Relaxed structures: P6/mmm YCu5(10-10) on P63mc AlN(11-20)

4 cells of YCu5(10-10) on 3 of AlN(11-20), with [1-210] along [0001]; the film is strained by +0.5% and −0.5% in the plane and +0.2% along its normal. The learned potential PET-MAD placed the film on the substrate, for up to three pairs of terminations. DFT then relaxed up to 6 Å on each side of the interface, with the rest of the substrate held and the rest of the film rigid, and the same atoms of each slab alone.

The interface (72 Al, 60 Cu, 72 N and 12 Y atoms), relaxed in r2SCAN+rVV10:
216
Lattice="4.9718 0 0 0 16.1163 0 0 0 44.8" pbc="T T F"
N 3.107 0.896 7.272
N 0.623 4.478 7.273
N 3.107 6.269 7.272
N 0.623 9.85 7.273
N 3.107 11.641 7.272
N 0.623 15.223 7.273
Al 4.869 0.734 7.443
Al 2.385 4.64 7.44
Al 4.869 6.106 7.443
Al 2.385 10.012 7.44
Al 4.869 11.478 7.443
Al 2.385 15.384 7.44
N 0.591 1.79 8.793
Al 2.488 1.804 8.755
Al 0.001 3.568 8.754
N 3.077 3.582 8.791
N 0.591 7.162 8.793
Al 2.488 7.176 8.755
Al 0.001 8.94 8.754
N 3.077 8.954 8.791
N 0.591 12.534 8.793
Al 2.488 12.548 8.755
Al 0.001 14.312 8.754
N 3.077 14.327 8.791
N 3.063 0.905 10.348
N 0.577 4.468 10.347
N 3.063 6.277 10.348
N 0.577 9.84 10.347
N 3.063 11.649 10.348
N 0.577 15.212 10.347
Al 4.963 0.891 10.367
Al 2.478 4.482 10.366
Al 4.963 6.263 10.367
Al 2.478 9.854 10.366
Al 4.963 11.635 10.367
Al 2.478 15.226 10.366
N 0.582 1.79 11.9
Al 2.478 1.794 11.902
N 3.068 3.582 11.9
Al 4.963 3.579 11.902
N 0.582 7.162 11.9
Al 2.478 7.166 11.902
N 3.068 8.954 11.9
Al 4.963 8.951 11.902
N 0.582 12.534 11.9
Al 2.478 12.538 11.902
N 3.068 14.326 11.9
Al 4.963 14.323 11.902
N 3.066 0.895 13.449
Al 4.963 0.895 13.449
N 0.58 4.477 13.449
Al 2.478 4.477 13.449
N 3.066 6.267 13.449
Al 4.963 6.267 13.449
N 0.58 9.849 13.449
Al 2.478 9.849 13.449
N 3.066 11.64 13.449
Al 4.963 11.64 13.449
N 0.58 15.221 13.449
Al 2.478 15.221 13.449
N 0.58 1.791 15
Al 2.478 1.791 15
N 3.066 3.581 15
Al 4.963 3.581 15
N 0.58 7.163 15
Al 2.478 7.163 15
N 3.066 8.954 15
Al 4.963 8.954 15
N 0.58 12.535 15
Al 2.478 12.535 15
N 3.066 14.326 15
Al 4.963 14.326 15
N 3.066 0.895 16.55
Al 4.963 0.895 16.55
N 0.58 4.477 16.55
Al 2.478 4.477 16.55
N 3.066 6.267 16.55
Al 4.963 6.267 16.55
N 0.58 9.849 16.55
Al 2.478 9.849 16.55
N 3.066 11.64 16.55
Al 4.963 11.64 16.55
N 0.58 15.221 16.55
Al 2.478 15.221 16.55
N 0.58 1.791 18.101
Al 2.478 1.791 18.101
N 3.066 3.581 18.101
Al 4.963 3.581 18.101
N 0.58 7.163 18.101
Al 2.478 7.163 18.101
N 3.066 8.954 18.101
Al 4.963 8.954 18.101
N 0.58 12.535 18.101
Al 2.478 12.535 18.101
N 3.066 14.326 18.101
Al 4.963 14.326 18.101
Al 2.477 4.476 19.647
N 3.066 6.267 19.642
Al 0.003 11.636 19.649
N 3.079 11.637 19.647
N 0.598 15.228 19.65
Al 0.004 0.903 19.662
N 3.078 0.897 19.652
N 0.579 4.473 19.67
Al 4.963 6.264 19.663
N 0.583 9.843 19.652
Al 2.481 9.85 19.655
Al 2.496 15.222 19.654
N 0.597 1.798 21.222
Al 2.494 1.791 21.198
N 3.066 3.583 21.193
Al 4.964 3.59 21.241
N 0.578 7.149 21.231
Al 2.472 7.172 21.176
Al 4.955 8.942 21.194
N 3.06 8.953 21.209
N 0.619 12.533 21.191
Al 2.516 12.534 21.201
Al 0.031 14.323 21.193
N 3.107 14.326 21.2
N 3.118 0.894 22.749
Al 2.46 4.486 22.726
N 3.083 6.258 22.692
N 0.572 9.838 22.736
Al 0.057 11.624 22.744
N 3.14 11.595 22.726
N 0.658 15.235 22.746
Al 0.036 0.895 22.789
N 0.568 4.476 22.839
Al 0.007 6.276 22.831
Al 2.455 9.833 22.785
Al 2.548 15.219 22.772
Al 2.506 1.861 24.221
N 3.037 3.618 24.237
Al 2.533 7.12 24.216
Al 4.829 8.996 24.248
N 0.764 12.524 24.23
Al 0.072 14.243 24.201
N 3.195 14.27 24.228
N 0.638 1.741 24.349
N 2.971 8.939 24.344
Al 2.647 12.518 24.254
Al 4.891 3.524 24.41
N 0.603 7.244 24.396
Cu 4.337 6.37 25.952
Cu 3.665 10.168 26.136
Y 2.366 4.517 26.226
Cu 3.583 14.455 26.214
Y 0.922 0.49 26.326
Y 0.721 12.078 26.403
Cu 3.509 1.92 26.488
Y 1.523 8.263 26.49
Cu 4.832 4.024 27.094
Cu 3.285 12.185 27.572
Cu 3.918 8.172 27.835
Cu 3.529 0.085 27.941
Cu 0.145 6.147 28.343
Cu 2.268 14.214 28.395
Cu 4.767 14.159 28.39
Cu 2.427 10.152 28.504
Cu 4.866 10.237 28.501
Cu 4.871 2.146 28.583
Cu 2.411 2.184 28.572
Cu 2.651 6.238 28.593
Cu 1.128 0.109 29.205
Cu 1.258 4.185 29.167
Cu 1.17 12.204 29.226
Cu 1.196 8.184 29.283
Y 3.709 4.179 30.562
Cu 1.209 6.16 30.634
Y 3.665 12.268 30.579
Cu 1.119 14.234 30.615
Y 3.651 0.148 30.685
Cu 1.184 2.16 30.672
Y 3.688 8.219 30.669
Cu 1.177 10.217 30.652
Cu 1.185 0.135 32.083
Cu 1.185 4.164 32.083
Cu 1.185 8.193 32.083
Cu 1.185 12.222 32.083
Cu 2.428 2.149 32.805
Cu 4.913 2.149 32.805
Cu 2.428 6.178 32.805
Cu 4.913 6.178 32.805
Cu 2.428 10.208 32.805
Cu 4.913 10.208 32.805
Cu 2.428 14.237 32.805
Cu 4.913 14.237 32.805
Cu 3.668 0.134 33.494
Cu 3.668 4.163 33.494
Cu 3.668 8.192 33.494
Cu 3.668 12.221 33.494
Cu 3.668 2.149 34.935
Cu 3.668 6.178 34.935
Cu 3.668 10.207 34.935
Cu 3.668 14.236 34.935
Y 1.183 0.135 34.966
Y 1.183 4.164 34.966
Y 1.183 8.193 34.966
Y 1.183 12.222 34.966
Cu 3.668 0.133 36.515
Cu 3.668 4.162 36.515
Cu 3.668 8.191 36.515
Cu 3.668 12.22 36.515
Cu 2.381 2.147 36.999
Cu 4.955 2.147 36.998
Cu 2.381 6.176 36.999
Cu 4.955 6.176 36.998
Cu 2.381 10.205 36.999
Cu 4.955 10.205 36.998
Cu 2.381 14.234 36.999
Cu 4.955 14.234 36.998
Cu 1.181 0.132 37.683
Cu 1.181 4.161 37.683
Cu 1.181 8.191 37.683
Cu 1.181 12.22 37.683

The strained slab of P6/mmm YCu5(10-10) alone (60 Cu and 12 Y atoms), relaxed in r2SCAN+rVV10:
72
Lattice="4.9718 0 0 0 16.1163 0 0 0 25.6" pbc="T T F"
Y 1.393 0.119 7.134
Cu 3.874 2.135 7.137
Y 1.393 4.148 7.134
Cu 3.874 6.164 7.137
Y 1.393 8.177 7.134
Cu 3.874 10.193 7.137
Y 1.392 12.206 7.134
Cu 3.873 14.222 7.137
Cu 3.879 0.121 8.537
Cu 3.88 4.15 8.537
Cu 3.878 8.179 8.537
Cu 3.878 12.208 8.537
Cu 0.168 2.135 9.226
Cu 2.618 2.135 9.229
Cu 0.168 6.164 9.226
Cu 2.618 6.164 9.229
Cu 0.168 10.193 9.226
Cu 2.617 10.193 9.229
Cu 0.168 14.222 9.226
Cu 2.617 14.222 9.229
Cu 1.393 0.121 9.953
Cu 1.392 4.15 9.953
Cu 1.392 8.179 9.953
Cu 1.392 12.208 9.953
Y 3.878 0.117 11.396
Cu 1.391 2.135 11.406
Y 3.878 4.147 11.396
Cu 1.391 6.164 11.406
Y 3.878 8.177 11.396
Cu 1.391 10.193 11.406
Y 3.878 12.206 11.396
Cu 1.391 14.222 11.406
Cu 1.393 0.12 12.834
Cu 1.393 4.149 12.834
Cu 1.393 8.178 12.834
Cu 1.393 12.207 12.834
Cu 0.15 2.135 13.556
Cu 2.636 2.135 13.556
Cu 0.15 6.164 13.556
Cu 2.636 6.164 13.556
Cu 0.15 10.193 13.556
Cu 2.636 10.193 13.556
Cu 0.15 14.222 13.556
Cu 2.636 14.222 13.556
Cu 3.876 0.119 14.245
Cu 3.876 4.148 14.245
Cu 3.876 8.177 14.245
Cu 3.876 12.207 14.245
Y 1.391 0.12 15.717
Cu 3.876 2.134 15.687
Y 1.391 4.149 15.717
Cu 3.876 6.163 15.687
Y 1.391 8.178 15.717
Cu 3.876 10.192 15.687
Y 1.391 12.207 15.717
Cu 3.876 14.221 15.687
Cu 3.876 0.118 17.266
Cu 3.876 4.147 17.266
Cu 3.876 8.176 17.266
Cu 3.876 12.205 17.266
Cu 0.191 2.133 17.749
Cu 0.191 6.162 17.749
Cu 0.191 10.191 17.749
Cu 0.191 14.22 17.749
Cu 2.589 2.133 17.75
Cu 2.589 6.162 17.75
Cu 2.589 10.191 17.75
Cu 2.589 14.22 17.75
Cu 1.389 0.118 18.434
Cu 1.389 4.147 18.434
Cu 1.389 8.176 18.434
Cu 1.389 12.205 18.434

The interface (72 Al, 60 Cu, 72 N and 12 Y atoms), relaxed in r2SCAN+rVV10:
216
Lattice="4.9718 0 0 0 16.1163 0 0 0 43.2" pbc="T T F"
N 3.107 0.896 6.643
N 0.623 4.478 6.644
N 3.107 6.269 6.643
N 0.623 9.85 6.644
N 3.107 11.641 6.643
N 0.623 15.223 6.644
Al 4.869 0.734 6.814
Al 2.385 4.64 6.811
Al 4.869 6.106 6.814
Al 2.385 10.012 6.811
Al 4.869 11.478 6.814
Al 2.385 15.384 6.811
Al 2.488 1.804 8.126
Al 0.001 3.568 8.125
Al 2.488 7.176 8.126
Al 0.001 8.94 8.125
Al 2.488 12.548 8.126
Al 0.001 14.312 8.125
N 0.591 1.79 8.163
N 3.077 3.582 8.162
N 0.591 7.162 8.163
N 3.077 8.954 8.162
N 0.591 12.534 8.163
N 3.077 14.327 8.162
N 3.063 0.905 9.719
Al 4.963 0.891 9.738
N 0.577 4.468 9.718
Al 2.478 4.482 9.737
N 3.063 6.277 9.719
Al 4.963 6.263 9.738
N 0.577 9.84 9.718
Al 2.478 9.854 9.737
N 3.063 11.649 9.719
Al 4.963 11.635 9.738
N 0.577 15.212 9.718
Al 2.478 15.226 9.737
N 0.582 1.79 11.271
Al 2.478 1.794 11.273
N 3.068 3.582 11.27
Al 4.963 3.579 11.273
N 0.582 7.162 11.271
Al 2.478 7.166 11.273
N 3.068 8.954 11.27
Al 4.963 8.951 11.273
N 0.582 12.534 11.271
Al 2.478 12.538 11.273
N 3.068 14.326 11.27
Al 4.963 14.323 11.273
N 3.066 0.895 12.82
Al 4.963 0.895 12.82
N 0.58 4.477 12.82
Al 2.478 4.477 12.82
N 3.066 6.267 12.82
Al 4.963 6.267 12.82
N 0.58 9.849 12.82
Al 2.478 9.849 12.82
N 3.066 11.64 12.82
Al 4.963 11.64 12.82
N 0.58 15.221 12.82
Al 2.478 15.221 12.82
N 0.58 1.791 14.371
Al 2.478 1.791 14.371
N 3.066 3.581 14.371
Al 4.963 3.581 14.371
N 0.58 7.163 14.371
Al 2.478 7.163 14.371
N 3.066 8.954 14.371
Al 4.963 8.954 14.371
N 0.58 12.535 14.371
Al 2.478 12.535 14.371
N 3.066 14.326 14.371
Al 4.963 14.326 14.371
N 3.066 0.895 15.921
Al 4.963 0.895 15.921
N 0.58 4.477 15.921
Al 2.478 4.477 15.921
N 3.066 6.267 15.921
Al 4.963 6.267 15.921
N 0.58 9.849 15.921
Al 2.478 9.849 15.921
N 3.066 11.64 15.921
Al 4.963 11.64 15.921
N 0.58 15.221 15.921
Al 2.478 15.221 15.921
N 0.58 1.791 17.472
Al 2.478 1.791 17.472
N 3.066 3.581 17.472
Al 4.963 3.581 17.472
N 0.58 7.163 17.472
Al 2.478 7.163 17.472
N 3.066 8.954 17.472
Al 4.963 8.954 17.472
N 0.58 12.535 17.472
Al 2.478 12.535 17.472
N 3.066 14.326 17.472
Al 4.963 14.326 17.472
N 3.073 0.899 19.026
Al 4.971 0.901 19.031
N 0.585 4.478 19.021
Al 2.482 4.48 19.025
N 3.06 6.274 19.034
Al 4.959 6.269 19.03
N 0.57 9.848 19.02
Al 2.467 9.847 19.023
N 3.057 11.638 19.026
Al 4.954 11.637 19.02
N 0.584 15.226 19.018
Al 2.481 15.226 19.021
N 0.6 1.787 20.587
Al 2.502 1.794 20.59
Al 0.009 3.583 20.572
N 3.085 3.589 20.566
N 0.56 7.162 20.581
Al 2.458 7.164 20.597
Al 4.938 8.948 20.565
N 3.043 8.959 20.574
N 0.567 12.536 20.567
Al 2.464 12.539 20.578
N 3.068 14.321 20.559
Al 4.96 14.323 20.555
N 3.114 0.853 22.124
N 0.629 4.513 22.116
Al 2.518 4.484 22.144
N 0.554 9.881 22.097
Al 2.437 9.864 22.128
N 3.042 11.643 22.142
Al 4.932 11.643 22.117
N 0.608 15.2 22.117
Al 2.491 15.207 22.127
Al 0.029 0.869 22.155
N 3.046 6.277 22.171
Al 4.938 6.285 22.164
Al 0.073 3.491 23.539
N 3.197 3.486 23.536
N 0.699 1.774 23.635
N 0.542 7.248 23.634
N 3.027 8.948 23.614
Al 4.878 8.997 23.592
Al 4.947 14.219 23.558
N 3.1 14.285 23.612
Al 2.532 1.773 23.652
Al 2.381 7.215 23.694
N 0.58 12.492 23.663
Al 2.436 12.534 23.701
Cu 4.432 11.499 25.101
Cu 3.656 15.504 25.164
Cu 4.369 7.274 25.317
Cu 3.692 3.456 25.471
Cu 0.294 1.317 25.605
Cu 2.926 9.49 25.592
Cu 0.299 5.25 26.042
Cu 2.816 5.541 26.011
Cu 0.384 9.457 26.079
Cu 2.96 13.387 26.088
Cu 0.373 13.563 26.055
Cu 2.841 1.356 26.182
Cu 1.692 11.439 26.469
Cu 1.619 7.458 26.603
Cu 1.569 15.493 26.596
Cu 1.519 3.35 26.652
Cu 1.729 9.46 28.049
Y 4.095 11.43 28.012
Y 4.086 15.484 28.049
Cu 1.435 1.369 28.093
Cu 1.573 5.413 28.113
Y 4.064 7.423 28.103
Cu 1.612 13.446 28.113
Y 4.046 3.399 28.17
Cu 1.582 7.437 29.528
Cu 1.598 11.441 29.532
Cu 1.59 15.48 29.532
Cu 1.568 3.389 29.552
Cu 0.341 1.379 30.254
Cu 2.827 1.379 30.254
Cu 0.341 5.408 30.254
Cu 2.827 5.408 30.254
Cu 0.341 9.437 30.254
Cu 2.827 9.437 30.254
Cu 0.341 13.466 30.254
Cu 2.827 13.466 30.254
Cu 4.069 3.393 30.976
Cu 4.069 7.423 30.976
Cu 4.069 11.451 30.976
Cu 4.069 15.481 30.976
Cu 4.07 1.38 32.391
Y 1.583 3.4 32.391
Cu 4.07 5.409 32.391
Y 1.583 7.429 32.391
Cu 4.07 9.438 32.391
Y 1.583 11.458 32.391
Cu 4.07 13.467 32.391
Y 1.583 15.487 32.391
Cu 4.066 3.393 33.824
Cu 4.066 7.422 33.824
Cu 4.066 11.451 33.824
Cu 4.066 15.48 33.824
Cu 0.329 1.38 34.549
Cu 2.831 1.379 34.543
Cu 0.329 5.409 34.549
Cu 2.831 5.408 34.543
Cu 0.329 9.438 34.549
Cu 2.831 9.437 34.543
Cu 0.329 13.467 34.549
Cu 2.831 13.466 34.543
Cu 1.586 3.392 35.244
Cu 1.586 7.421 35.244
Cu 1.586 11.45 35.244
Cu 1.586 15.479 35.244
Cu 1.58 1.379 36.632
Y 4.072 3.394 36.627
Cu 1.58 5.408 36.632
Y 4.072 7.423 36.627
Cu 1.58 9.437 36.632
Y 4.072 11.452 36.627
Cu 1.58 13.466 36.632
Y 4.072 15.481 36.627

The strained slab of P6/mmm YCu5(10-10) alone (60 Cu and 12 Y atoms), relaxed in r2SCAN+rVV10:
72
Lattice="4.9718 0 0 0 16.1163 0 0 0 25.6" pbc="T T F"
Cu 4.053 3.409 7.191
Cu 4.053 7.438 7.191
Cu 4.053 11.467 7.191
Cu 4.053 15.496 7.191
Cu 0.285 1.394 7.849
Cu 2.85 1.394 7.849
Cu 0.285 5.423 7.849
Cu 2.85 5.423 7.849
Cu 0.285 9.453 7.849
Cu 2.85 9.453 7.849
Cu 0.285 13.482 7.849
Cu 2.85 13.482 7.849
Cu 1.568 3.409 8.315
Cu 1.568 7.438 8.315
Cu 1.568 11.467 8.315
Cu 1.568 15.496 8.315
Cu 1.568 1.395 9.901
Y 4.055 3.411 9.878
Cu 1.568 5.424 9.901
Y 4.055 7.44 9.878
Cu 1.568 9.453 9.901
Y 4.055 11.469 9.878
Cu 1.568 13.482 9.901
Y 4.055 15.498 9.878
Cu 1.569 3.409 11.348
Cu 1.569 7.438 11.348
Cu 1.569 11.468 11.348
Cu 1.569 15.496 11.348
Cu 0.326 1.395 12.051
Cu 2.812 1.395 12.051
Cu 0.326 5.424 12.051
Cu 2.812 5.424 12.051
Cu 0.326 9.453 12.051
Cu 2.812 9.453 12.051
Cu 0.326 13.482 12.051
Cu 2.812 13.482 12.051
Cu 4.055 3.41 12.774
Cu 4.055 7.439 12.774
Cu 4.055 11.468 12.774
Cu 4.055 15.497 12.774
Cu 4.055 1.397 14.188
Y 1.569 3.416 14.189
Cu 4.055 5.426 14.188
Y 1.569 7.445 14.189
Cu 4.055 9.455 14.188
Y 1.569 11.475 14.189
Cu 4.055 13.484 14.188
Y 1.569 15.504 14.189
Cu 4.052 3.409 15.621
Cu 4.052 7.438 15.621
Cu 4.052 11.467 15.621
Cu 4.052 15.496 15.621
Cu 0.315 1.396 16.347
Cu 2.816 1.395 16.34
Cu 0.315 5.425 16.347
Cu 2.816 5.424 16.34
Cu 0.315 9.454 16.347
Cu 2.816 9.454 16.34
Cu 0.315 13.483 16.347
Cu 2.816 13.483 16.34
Cu 1.571 3.408 17.041
Cu 1.571 7.437 17.041
Cu 1.571 11.466 17.041
Cu 1.571 15.495 17.041
Cu 1.565 1.395 18.429
Y 4.057 3.41 18.424
Cu 1.565 5.424 18.429
Y 4.057 7.439 18.424
Cu 1.565 9.453 18.429
Y 4.057 11.468 18.424
Cu 1.565 13.482 18.429
Y 4.057 15.497 18.424
